Relaxed structures from a DFT study of Cl on O's site in amorphous In-Ga-Zn oxide (In:Ga:Zn = 4:2:3)

They can include metastable forms and reference structures, such as a clean host or a free molecule. Learned potentials proposed many of the starting structures, and made any amorphous part.

A periodic cell (ClGa16In32O95Zn24, charge +1), relaxed in r2SCAN:
168
Lattice="12.8314 0 0 0 12.8314 0 0 0 12.8314" pbc="T T T"
O 11.693 1.526 0.066
O 4.807 2.714 0.093
Zn 7.335 9.419 0.238
In 6.788 1.795 0.316
O 0.649 12.2 0.294
O 2.224 9.311 0.41
O 5.485 10.164 0.396
O 12.384 4.448 0.486
O 9.583 12.514 0.479
Zn 4.08 8.858 0.602
O 6.405 5.579 0.74
Zn 0.586 1.248 0.774
O 8.726 2.732 0.752
Zn 8.447 6.153 0.781
O 1.963 6.494 1.025
O 5.711 0.185 1.063
In 1.734 4.378 1.08
In 3.735 1.113 1.188
O 1.986 2.317 1.158
O 7.918 7.91 1.228
Zn 5.258 4.136 1.411
O 11.751 7.12 1.401
In 10.31 1.564 1.634
In 1.729 10.913 1.61
Zn 11.347 9.089 1.657
O 7.712 10.639 1.806
O 9.12 5.07 2.217
Zn 6.437 7.007 2.244
O 4.724 7.843 2.246
In 11.328 5.034 2.325
In 5.749 11.23 2.306
O 3.597 11.625 2.271
O 6.521 2.922 2.358
O 3.614 4.49 2.389
Zn 3.477 6.401 2.363
In 9.396 11.61 2.424
O 0.342 9.465 2.547
O 11.257 12.693 2.467
Ga 8.314 3.341 2.709
In 0.787 7.374 2.659
O 11.08 3.034 2.954
O 0.58 5.2 2.986
Zn 8.112 8.929 2.968
O 10.03 9.619 3.029
O 8.756 1.486 3.219
O 3.946 1.489 3.292
O 1.168 11.965 3.455
Zn 5.873 1.523 3.663
O 7.665 7.123 3.818
O 6.153 9.672 3.797
O 2.603 7.361 3.922
Ga 12.353 12.675 3.89
Zn 3.535 3.282 3.986
O 10.832 6.2 4.034
Ga 9.017 5.916 4.121
O 5.645 12.403 4.145
In 4.383 8.586 4.202
In 3.394 12.363 4.236
O 1.673 2.816 4.343
O 8.723 4.061 4.44
O 8.643 11.738 4.411
Ga 0.774 4.371 4.587
In 0.627 10.084 4.592
O 0.127 7.93 4.818
O 2.98 10.157 4.799
Ga 8.331 0.679 4.997
In 10.577 2.789 5.005
Zn 10.015 10.15 4.995
O 11.677 11.299 4.994
O 12.394 1.176 5.165
O 6.929 2.021 5.268
O 5.371 7.16 5.322
In 6.769 10.961 5.384
O 12.099 4.052 5.597
Ga 1.303 1.611 5.668
O 4.213 3.763 5.739
O 2.242 0.063 5.899
Zn 5.141 5.388 5.857
In 11.292 7.036 5.897
O 9.832 1.106 5.955
Zn 7.696 3.642 6.042
O 1.611 5.265 5.979
O 9.139 6.659 6.036
In 1.765 7.298 5.965
O 8.207 9.475 6.052
In 7.2 7.572 6.197
Zn 11.21 12.671 6.438
O 10.979 9.048 6.522
Ga 3.323 10.015 6.647
O 5.137 10.516 6.598
O 7.36 12.695 6.609
O 1.013 10.234 6.67
O 6.911 5.226 6.777
Zn 6.086 1.515 6.947
O 3.349 8.188 6.915
O 9.502 3.559 6.955
O 1.674 2.459 7.303
In 2.916 4.324 7.391
O 4.487 0.661 7.504
Zn 9.323 5.431 7.503
In 12.557 4.125 7.597
Ga 12.513 9.363 7.599
Zn 9.41 9.498 7.636
Zn 1.54 11.973 7.57
O 0.445 7.704 7.688
O 11.303 5.87 7.763
O 10.002 11.506 7.812
O 4.473 5.638 7.887
O 12.471 12.643 7.938
Ga 8.37 12.288 8.101
O 6.159 7.993 8.226
Ga 4.389 7.431 8.308
O 3.099 10.879 8.26
Ga 3.161 1.593 8.383
In 5.121 11.627 8.386
O 11.77 2.458 8.534
O 6.659 2.648 8.501
O 1.264 5.036 8.691
In 9.675 2.676 8.776
In 6.308 4.728 8.778
O 7.138 11.19 8.883
O 1.938 0.443 9.16
O 8.61 0.925 9.204
Ga 0.175 1.246 9.247
O 3.437 3.231 9.224
O 8.44 5.026 9.194
O 8.929 8.585 9.236
O 11.81 9.873 9.21
Ga 11.413 11.689 9.218
In 12.676 6.64 9.357
O 3.356 7.765 9.788
In 6.915 9.246 9.839
Zn 3.159 9.674 9.925
Ga 7.068 1.6 10.057
Zn 1.732 3.914 10.213
Cl 4.762 0.995 10.311
O 5.021 10.468 10.291
In 8.933 6.644 10.357
O 12.474 12.716 10.518
O 5.441 5.063 10.647
O 12.175 5.051 10.642
O 1.573 10.4 10.639
O 0.774 2.326 10.707
O 10.213 11.561 10.681
O 10.047 2.837 10.82
O 10.82 7.436 10.842
In 10.25 9.442 10.841
O 7.14 7.439 11.116
In 1.716 12.354 11.146
O 0.695 7.437 11.23
O 7.223 2.939 11.336
Zn 4.287 3.642 11.267
O 7.054 0.251 11.516
O 8.196 10.015 11.491
In 11.942 3.199 11.584
In 2.638 6.775 11.627
Zn 8.549 11.943 11.678
O 2.586 4.647 11.813
Ga 8.82 3.635 11.9
Ga 5.896 6.336 11.896
Zn 0.683 9.327 11.943
In 5.24 11.816 11.967
O 9.302 5.386 12.091
In 11.96 6.355 12.294
O 4.438 7.282 12.385
In 11.468 12.129 12.392
O 3.308 12.584 12.431
O 11.623 9.873 12.608

A periodic cell (ClGa16In32O95Zn24, charge +1), relaxed in HSE06:
168
Lattice="12.8314 0 0 0 12.8314 0 0 0 12.8314" pbc="T T T"
O 11.687 1.554 0.047
O 4.826 2.718 0.111
Zn 7.327 9.427 0.233
In 6.787 1.786 0.318
O 0.665 12.217 0.302
O 2.21 9.339 0.417
O 5.474 10.184 0.389
O 12.384 4.475 0.465
O 9.61 12.513 0.485
Zn 4.068 8.873 0.6
Zn 0.593 1.281 0.719
O 8.722 2.706 0.741
O 6.373 5.605 0.748
Zn 8.415 6.138 0.805
O 1.943 6.491 1.024
O 5.703 0.192 1.066
O 1.996 2.339 1.129
In 1.735 4.389 1.065
In 3.739 1.128 1.178
O 7.902 7.915 1.23
Zn 5.273 4.135 1.433
O 11.764 7.12 1.418
In 10.319 1.561 1.62
In 1.712 10.912 1.628
Zn 11.364 9.095 1.662
O 7.706 10.66 1.801
O 9.123 5.053 2.226
In 11.329 5.036 2.318
Zn 6.424 7.031 2.254
O 4.705 7.851 2.252
In 5.743 11.234 2.296
O 3.584 11.616 2.272
O 6.539 2.919 2.366
O 3.61 4.502 2.373
Zn 3.455 6.411 2.359
In 9.39 11.615 2.423
O 11.242 12.698 2.479
O 0.353 9.443 2.574
Ga 8.329 3.326 2.713
In 0.781 7.36 2.677
O 11.073 3.039 2.93
O 0.57 5.196 2.99
Zn 8.119 8.932 2.954
O 10.026 9.634 3.02
O 8.78 1.489 3.223
O 3.947 1.483 3.276
O 1.153 11.931 3.467
Zn 5.873 1.518 3.667
O 7.678 7.115 3.815
O 6.141 9.682 3.786
O 2.593 7.357 3.933
Ga 12.343 12.647 3.889
Zn 3.517 3.28 3.958
O 10.829 6.177 4.04
Ga 9.016 5.901 4.129
O 5.635 12.394 4.137
In 4.383 8.584 4.199
In 3.402 12.351 4.223
O 1.663 2.814 4.335
O 8.745 4.045 4.449
O 8.633 11.746 4.401
Ga 0.769 4.365 4.589
In 0.622 10.069 4.606
O 0.126 7.917 4.844
O 2.989 10.143 4.803
Ga 8.341 0.679 5.001
In 10.579 2.777 4.971
Zn 10.006 10.147 4.994
O 11.669 11.282 4.998
O 12.408 1.145 5.157
O 6.94 2.011 5.274
O 5.385 7.183 5.321
In 6.769 10.958 5.37
Ga 1.31 1.597 5.648
O 12.104 3.997 5.591
O 4.183 3.8 5.704
O 2.267 0.061 5.882
O 9.845 1.118 5.945
Zn 5.146 5.402 5.859
In 11.278 7.031 5.885
O 1.581 5.264 5.993
O 9.135 6.645 6.045
In 1.763 7.29 5.974
O 8.209 9.472 6.047
Zn 7.722 3.638 6.058
In 7.208 7.568 6.197
Zn 11.222 12.67 6.442
O 10.984 9.022 6.536
Ga 3.351 9.999 6.638
O 5.153 10.517 6.594
O 7.378 12.683 6.603
O 0.992 10.227 6.669
O 6.9 5.218 6.762
O 3.347 8.176 6.912
Zn 6.111 1.5 6.962
O 9.51 3.559 6.998
O 1.694 2.44 7.277
In 2.918 4.308 7.365
O 4.51 0.646 7.526
Zn 9.357 5.436 7.539
In 12.552 4.096 7.577
Ga 12.515 9.342 7.612
Zn 9.418 9.488 7.642
Zn 1.543 11.963 7.556
O 11.351 5.868 7.727
O 0.495 7.712 7.728
O 10.005 11.508 7.82
O 4.465 5.629 7.886
O 12.476 12.632 7.954
Ga 8.367 12.268 8.101
O 6.154 7.999 8.226
O 3.105 10.868 8.236
Ga 4.392 7.42 8.304
Ga 3.164 1.576 8.363
In 5.119 11.614 8.38
O 11.789 2.436 8.531
O 6.667 2.664 8.502
O 1.254 4.973 8.693
In 9.706 2.604 8.76
In 6.319 4.745 8.768
O 7.127 11.18 8.867
O 1.946 0.445 9.172
O 8.587 0.913 9.198
O 3.45 3.217 9.179
O 8.398 5.138 9.191
O 11.799 9.862 9.214
Ga 11.425 11.673 9.224
Ga 0.184 1.228 9.266
In 12.756 6.583 9.334
O 8.926 8.605 9.256
O 3.359 7.753 9.783
In 6.916 9.258 9.831
Zn 3.167 9.666 9.906
Ga 7.054 1.604 10.053
Zn 1.803 3.849 10.197
Cl 4.771 1.025 10.315
O 5.019 10.492 10.283
In 8.896 6.68 10.417
O 12.499 12.697 10.529
O 5.465 5.082 10.646
O 12.081 5.111 10.634
O 1.589 10.392 10.636
O 0.742 2.345 10.71
O 10.231 11.577 10.69
O 10.042 2.864 10.791
In 10.226 9.472 10.863
O 10.711 7.492 11.013
O 7.103 7.492 11.141
O 0.692 7.426 11.216
In 1.731 12.328 11.15
O 7.213 2.92 11.34
Zn 4.335 3.668 11.298
O 7.044 0.248 11.521
O 8.184 10.043 11.49
In 11.927 3.245 11.563
In 2.631 6.77 11.616
Zn 8.559 11.961 11.696
O 2.599 4.653 11.795
Ga 8.805 3.619 11.891
Ga 5.878 6.363 11.902
Zn 0.683 9.331 11.938
In 5.239 11.829 11.961
O 9.223 5.367 12.098
In 11.957 6.393 12.299
O 4.406 7.288 12.387
In 11.487 12.135 12.396
O 3.322 12.619 12.409
O 11.64 9.908 12.624

A periodic cell (ClGa16In32O95Zn24, charge -1), relaxed in r2SCAN:
168
Lattice="12.8314 0 0 0 12.8314 0 0 0 12.8314" pbc="T T T"
O 0.778 12.295 0.004
O 4.893 2.679 0.067
Zn 7.368 9.243 0.195
In 6.874 1.731 0.444
O 12.389 4.55 0.374
O 2.231 9.29 0.393
O 5.546 10.065 0.451
O 3.468 12.218 0.508
O 9.555 12.649 0.486
O 6.383 5.616 0.733
Zn 4.079 8.806 0.669
O 8.79 2.726 0.764
Zn 8.458 6.072 0.779
O 1.947 2.357 1.066
In 1.713 4.396 1.066
O 2.056 6.496 1.072
In 3.734 1.306 1.195
O 7.98 7.838 1.294
Zn 5.301 4.162 1.383
O 11.857 7.216 1.46
In 1.924 11.023 1.485
In 10.475 1.67 1.583
O 5.907 0.363 1.664
Zn 11.447 9.194 1.669
O 7.82 10.649 1.676
O 4.746 7.726 2.207
O 6.573 3.019 2.336
O 9.164 5.038 2.257
In 11.39 5.078 2.287
Zn 6.482 6.982 2.299
In 5.87 11.167 2.304
O 11.382 12.707 2.304
O 3.636 4.408 2.352
In 9.465 11.665 2.379
Zn 3.508 6.297 2.513
O 0.437 9.562 2.583
Ga 8.365 3.319 2.728
In 0.84 7.458 2.651
O 3.806 10.659 2.757
Zn 8.217 8.939 2.912
O 11.143 3.096 2.969
O 0.634 5.242 2.972
O 10.082 9.649 3.015
O 8.877 1.471 3.157
O 3.899 1.385 3.29
O 1.328 12.025 3.344
Zn 5.903 1.418 3.413
O 6.341 9.622 3.74
Ga 12.471 12.717 3.738
O 7.75 7.036 3.808
Zn 3.513 3.208 3.946
O 2.615 7.383 3.911
O 10.888 6.228 3.982
In 4.302 8.816 3.967
Ga 9.101 5.81 4.167
In 3.372 12.227 4.194
O 1.633 2.846 4.273
O 8.649 11.704 4.326
O 8.667 3.988 4.517
O 5.51 12.333 4.46
Ga 0.746 4.397 4.585
In 0.613 10.128 4.674
O 11.651 11.364 4.807
Ga 8.375 0.65 4.899
O 0.183 7.994 4.861
In 10.511 2.837 5.01
Zn 10.059 10.132 4.976
O 12.461 1.092 5.13
O 6.909 1.883 5.069
O 2.816 10.073 5.117
O 5.249 7.377 5.203
In 6.857 10.817 5.396
O 12.036 4.089 5.547
Ga 1.321 1.668 5.648
O 4.144 3.878 5.61
O 2.426 0.225 5.835
Zn 4.98 5.573 5.78
O 9.835 1.096 5.879
In 11.34 7.072 5.858
In 7.252 7.456 5.869
O 9.265 6.556 6.025
In 1.826 7.297 5.963
O 8.251 9.332 6.009
Zn 5.734 0.78 6.118
O 1.532 5.273 6.056
Zn 7.49 3.54 6.208
Zn 11.24 12.64 6.317
O 6.841 5.463 6.482
O 10.987 9.069 6.522
O 7.426 12.554 6.509
Ga 3.591 9.836 6.761
O 5.321 10.391 6.753
O 0.587 10.713 6.754
O 9.474 3.476 7.032
O 3.333 8.082 7.086
O 1.363 2.654 7.201
In 2.999 4.027 7.402
Zn 1.847 12.058 7.402
In 12.733 4.234 7.507
Zn 9.574 5.354 7.546
Zn 9.38 9.386 7.641
O 4.728 0.629 7.678
O 11.52 5.972 7.697
Ga 12.443 9.5 7.7
O 6.348 3.21 7.84
O 4.353 5.579 7.799
O 0.574 7.938 7.756
O 9.846 11.366 7.758
O 11.451 0.544 8.128
Ga 8.261 12.211 8.099
O 3.136 10.786 8.268
Ga 4.19 7.248 8.514
In 5.109 11.587 8.535
In 9.944 2.242 8.605
In 6.376 5.209 8.601
O 5.979 7.662 8.65
Ga 5.222 2.072 8.768
O 1.47 4.938 8.839
O 1.528 0.338 8.87
O 11.944 2.949 8.938
O 7.089 11.111 8.964
O 8.42 5.349 9.073
O 8.462 0.871 9.173
Ga 0.088 1.379 9.177
Ga 11.099 11.865 9.219
O 3.769 3.147 9.319
In 0.29 6.645 9.336
O 8.944 8.583 9.296
O 11.696 10.067 9.28
O 2.954 7.582 9.812
In 6.887 9.151 9.902
Zn 3.114 9.517 9.926
Ga 6.933 1.325 10.219
Zn 2.029 3.681 10.244
O 4.931 10.301 10.334
O 11.899 5.384 10.532
In 8.985 6.675 10.473
O 12.299 12.797 10.453
O 5.607 5.134 10.61
O 1.526 10.23 10.601
Cl 3.736 0.492 10.699
O 9.993 2.791 10.676
O 10.039 11.687 10.756
In 1.483 12.208 10.755
O 0.84 2.303 10.864
In 10.167 9.587 10.898
In 11.879 3.415 11.278
Zn 4.502 3.716 11.262
O 0.645 7.485 11.323
O 7.23 7.523 11.336
O 7.239 2.728 11.411
O 10.408 7.69 11.548
O 8.093 10.066 11.497
O 6.747 0.083 11.721
Ga 8.822 3.508 11.845
O 2.695 4.639 11.844
In 2.591 6.772 11.791
Ga 5.914 6.395 11.9
Zn 8.412 11.924 11.889
Zn 0.614 9.374 12.037
In 5.029 11.601 12.023
O 9.237 5.255 12.084
O 4.465 7.431 12.199
In 11.89 6.482 12.317
In 11.465 12.281 12.394
O 11.688 1.686 12.732
O 11.649 10.063 12.674
Zn 0.766 1.459 12.795

A periodic cell (ClGa16In32O95Zn24, charge -1), relaxed in HSE06:
168
Lattice="12.8314 0 0 0 12.8314 0 0 0 12.8314" pbc="T T T"
O 4.898 2.681 0.07
Zn 7.353 9.26 0.197
O 12.381 4.553 0.384
O 2.234 9.328 0.398
O 5.535 10.091 0.444
In 6.875 1.738 0.452
O 3.481 12.253 0.514
O 9.586 12.625 0.494
O 6.373 5.63 0.739
Zn 4.079 8.813 0.662
O 8.801 2.716 0.76
Zn 8.441 6.069 0.789
O 1.953 2.374 1.049
In 1.71 4.402 1.061
O 2.029 6.495 1.065
In 3.737 1.331 1.201
O 7.968 7.848 1.289
Zn 5.306 4.164 1.386
O 11.856 7.203 1.459
In 1.948 11.045 1.481
In 10.474 1.652 1.59
O 5.924 0.367 1.666
Zn 11.465 9.193 1.675
O 7.816 10.666 1.674
O 4.733 7.74 2.216
O 6.588 3.027 2.326
O 3.637 4.427 2.343
O 9.173 5.039 2.253
In 11.391 5.067 2.289
Zn 6.472 7.002 2.295
In 5.871 11.176 2.297
O 11.371 12.711 2.342
In 9.464 11.663 2.384
Zn 3.482 6.318 2.5
O 0.444 9.534 2.604
Ga 8.381 3.315 2.72
In 0.826 7.44 2.667
O 3.817 10.681 2.757
Zn 8.218 8.952 2.897
O 11.099 3.096 2.969
O 0.627 5.231 2.976
O 10.082 9.659 3.008
O 8.853 1.461 3.135
O 3.914 1.398 3.284
O 1.341 12.012 3.33
Zn 5.921 1.421 3.407
O 6.335 9.64 3.733
Ga 12.486 12.694 3.75
O 7.757 7.034 3.798
Zn 3.515 3.227 3.94
O 2.601 7.39 3.917
O 10.9 6.194 3.998
In 4.301 8.824 3.963
Ga 9.105 5.809 4.158
In 3.384 12.234 4.185
O 1.642 2.846 4.272
O 8.653 11.702 4.321
O 8.663 3.993 4.51
O 5.512 12.335 4.462
Ga 0.748 4.388 4.589
In 0.633 10.106 4.675
O 11.681 11.345 4.826
Ga 8.382 0.648 4.885
O 0.178 7.982 4.885
In 10.485 2.871 5.012
Zn 10.077 10.135 4.973
O 12.51 1.054 5.144
O 6.918 1.875 5.072
O 2.837 10.065 5.107
O 5.259 7.404 5.204
In 6.862 10.813 5.39
Ga 1.352 1.667 5.647
O 4.129 3.917 5.606
O 12.053 4.037 5.553
O 2.451 0.218 5.826
O 9.859 1.107 5.825
Zn 4.984 5.6 5.801
In 7.261 7.453 5.843
In 11.334 7.062 5.865
O 9.267 6.551 6.012
In 1.816 7.292 5.973
O 8.239 9.322 6.003
Zn 5.749 0.751 6.114
O 1.519 5.28 6.05
Zn 7.472 3.538 6.218
Zn 11.26 12.675 6.31
O 6.842 5.483 6.493
O 10.982 9.052 6.527
O 7.446 12.544 6.498
O 5.325 10.403 6.744
O 0.622 10.662 6.747
Ga 3.607 9.825 6.751
O 9.451 3.461 7.047
O 3.318 8.078 7.088
O 1.4 2.669 7.184
In 3.009 4.041 7.4
Zn 1.854 12.045 7.391
In 12.747 4.214 7.501
Zn 9.564 5.348 7.542
Zn 9.371 9.387 7.639
O 4.756 0.623 7.688
O 11.521 5.939 7.679
Ga 12.442 9.484 7.696
O 6.324 3.228 7.849
O 4.354 5.589 7.816
O 0.554 7.913 7.778
O 9.827 11.36 7.771
O 11.417 0.538 8.145
Ga 8.253 12.216 8.103
O 3.152 10.779 8.252
Ga 4.189 7.259 8.519
In 5.108 11.582 8.53
In 9.94 2.248 8.622
In 6.373 5.214 8.606
O 5.964 7.69 8.673
Ga 5.22 2.073 8.773
O 1.463 4.939 8.829
O 1.486 0.321 8.856
O 11.941 2.935 8.916
O 7.078 11.118 8.962
O 8.406 5.391 9.066
O 8.455 0.88 9.171
Ga 0.057 1.362 9.193
Ga 11.079 11.852 9.219
O 3.763 3.147 9.316
In 0.264 6.618 9.336
O 8.93 8.594 9.303
O 11.688 10.066 9.265
O 2.982 7.597 9.831
In 6.886 9.167 9.902
Zn 3.118 9.532 9.926
Ga 6.929 1.318 10.235
Zn 2.016 3.674 10.231
O 4.932 10.332 10.342
In 8.949 6.693 10.484
O 12.287 12.787 10.458
O 5.617 5.136 10.617
O 11.935 5.36 10.558
O 1.528 10.24 10.598
Cl 3.706 0.487 10.692
O 10.004 2.819 10.677
In 1.467 12.205 10.74
O 10.046 11.668 10.767
O 0.818 2.302 10.86
In 10.167 9.576 10.892
In 11.881 3.408 11.299
Zn 4.497 3.717 11.253
O 0.652 7.47 11.317
O 7.206 7.539 11.339
O 7.252 2.712 11.426
O 10.437 7.672 11.494
O 8.104 10.056 11.497
O 6.751 0.078 11.735
O 2.683 4.637 11.834
In 2.586 6.753 11.776
Ga 8.823 3.51 11.852
Ga 5.905 6.399 11.903
Zn 8.418 11.911 11.908
Zn 0.629 9.368 12.032
In 5.023 11.626 12.021
O 9.195 5.265 12.074
O 4.441 7.4 12.231
In 11.901 6.485 12.319
In 11.472 12.264 12.391
O 11.685 1.678 12.747
O 11.655 10.056 12.671
Zn 0.765 1.453 12.8
O 0.781 12.293 12.825

A periodic cell (Ga16In32O96Zn24), relaxed in r2SCAN:
168
Lattice="12.8314 0 0 0 12.8314 0 0 0 12.8314" pbc="T T T"
Zn 0.672 1.559 0.029
O 4.798 2.689 0.162
Zn 7.334 9.459 0.242
O 0.766 12.351 0.187
In 6.72 1.717 0.338
O 12.349 4.531 0.365
O 2.193 9.421 0.38
O 5.452 10.208 0.364
O 9.589 12.548 0.448
Zn 4.035 8.918 0.623
O 8.611 2.681 0.732
O 6.323 5.61 0.8
Zn 8.42 6.222 0.783
In 1.706 4.416 1.044
O 5.646 0.176 1.108
In 3.652 1.055 1.108
O 1.961 2.342 1.066
O 1.921 6.567 1.056
O 7.831 7.946 1.278
In 10.351 1.604 1.536
Zn 5.24 4.122 1.456
O 11.793 7.163 1.538
In 1.575 10.961 1.612
Zn 11.358 9.13 1.691
O 7.677 10.696 1.803
O 9.095 5.087 2.211
O 3.48 11.706 2.154
O 3.545 4.52 2.313
In 11.324 5.048 2.314
Zn 6.38 7.021 2.286
O 4.663 7.886 2.264
In 5.682 11.249 2.276
O 6.48 2.931 2.433
Zn 3.447 6.42 2.375
In 9.36 11.649 2.411
O 11.214 12.702 2.451
O 0.341 9.471 2.637
Ga 8.284 3.353 2.658
In 0.776 7.364 2.759
O 11.039 3.051 2.912
O 0.579 5.155 3.015
Zn 8.061 8.958 2.992
O 9.987 9.661 3.043
O 8.774 1.49 3.123
O 3.868 1.473 3.22
O 1.118 11.955 3.494
Zn 5.761 1.539 3.696
Zn 3.421 3.262 3.823
O 7.635 7.108 3.85
O 6.132 9.693 3.752
Ga 12.297 12.663 3.879
O 10.802 6.214 4.024
O 2.613 7.303 4.001
Ga 8.993 5.894 4.12
In 4.365 8.61 4.236
In 3.284 12.399 4.172
O 5.516 12.383 4.164
O 8.691 4.025 4.424
O 8.527 11.801 4.434
O 1.642 2.756 4.451
Ga 0.756 4.329 4.635
In 0.636 10.08 4.688
Ga 8.346 0.768 4.82
O 2.964 10.17 4.83
O 0.17 7.895 4.907
In 10.545 2.794 4.99
Zn 10.012 10.092 5.032
O 11.642 11.278 5.003
O 12.308 1.158 5.16
O 6.927 1.922 5.282
O 4.243 3.867 5.423
O 5.359 7.232 5.38
In 6.732 10.976 5.359
O 12.026 4.08 5.571
Ga 1.204 1.561 5.774
Zn 5.106 5.439 5.808
O 2.211 0.051 5.906
O 9.745 1.091 5.944
In 11.281 7.028 5.893
Zn 7.663 3.62 6.043
In 1.797 7.139 6.047
O 8.24 9.47 6.013
O 1.613 5.1 6.116
O 9.141 6.621 6.053
In 7.216 7.537 6.219
Zn 11.185 12.676 6.444
O 10.991 9.027 6.599
O 5.193 10.272 6.576
O 6.868 5.217 6.731
Ga 3.323 9.976 6.684
O 1.034 10.264 6.77
O 9.481 3.534 6.945
O 6.92 12.578 6.945
Zn 5.952 1.567 6.97
O 3.325 8.145 6.98
In 3.093 3.774 7.231
O 4.083 1.829 7.277
O 1.247 2.48 7.402
Zn 9.417 5.41 7.533
In 12.581 4.045 7.583
Zn 1.64 12.039 7.621
O 11.39 5.859 7.706
Ga 12.534 9.339 7.675
Zn 9.354 9.495 7.703
O 0.538 7.715 7.762
O 10.044 11.566 7.782
O 4.356 5.415 7.855
O 12.525 12.73 7.928
Ga 8.352 12.217 8.107
O 3.273 10.973 8.237
Ga 4.342 7.23 8.306
O 6.161 7.716 8.298
In 5.452 11.368 8.355
O 6.753 2.704 8.471
O 7.473 10.713 8.719
In 9.476 2.623 8.765
O 11.669 2.567 8.815
In 6.342 4.793 8.773
O 1.226 4.87 8.884
Ga 3.709 1.353 9.003
O 2.067 0.495 9.225
O 8.485 0.813 9.245
Ga 0.269 1.347 9.195
O 8.471 5.053 9.183
Ga 11.458 11.74 9.213
In 0.012 6.51 9.322
O 9.118 8.422 9.301
O 11.814 9.906 9.266
O 5.25 0.39 9.476
O 3.608 3.024 9.726
O 3.31 7.669 9.762
Zn 3.274 9.6 9.837
In 7.016 9.002 9.891
Ga 6.826 1.445 9.955
O 5.163 10.271 10.227
Zn 1.915 3.805 10.323
In 9.123 6.53 10.478
O 1.652 10.285 10.526
O 12.559 12.735 10.47
O 11.561 5.391 10.579
O 5.478 5.152 10.655
O 10.246 11.62 10.684
O 0.692 2.394 10.847
O 9.82 2.793 10.799
In 10.219 9.51 10.921
In 1.77 12.223 11.065
O 0.65 7.428 11.218
O 7.254 7.38 11.214
O 6.985 2.799 11.28
In 11.721 3.392 11.319
Zn 4.456 3.674 11.378
O 6.936 0.188 11.508
O 8.167 10.079 11.493
In 2.642 6.808 11.659
O 10.361 7.655 11.732
Zn 8.553 12.011 11.651
In 5.256 11.765 11.795
Ga 8.565 3.544 11.859
O 2.62 4.723 11.892
Ga 5.905 6.387 11.942
Zn 0.685 9.358 11.901
O 3.493 0.009 12.033
O 9.068 5.235 12.147
O 4.452 7.399 12.346
In 11.952 6.498 12.383
In 11.519 12.225 12.372
O 11.61 1.634 12.719
O 11.74 10.015 12.683
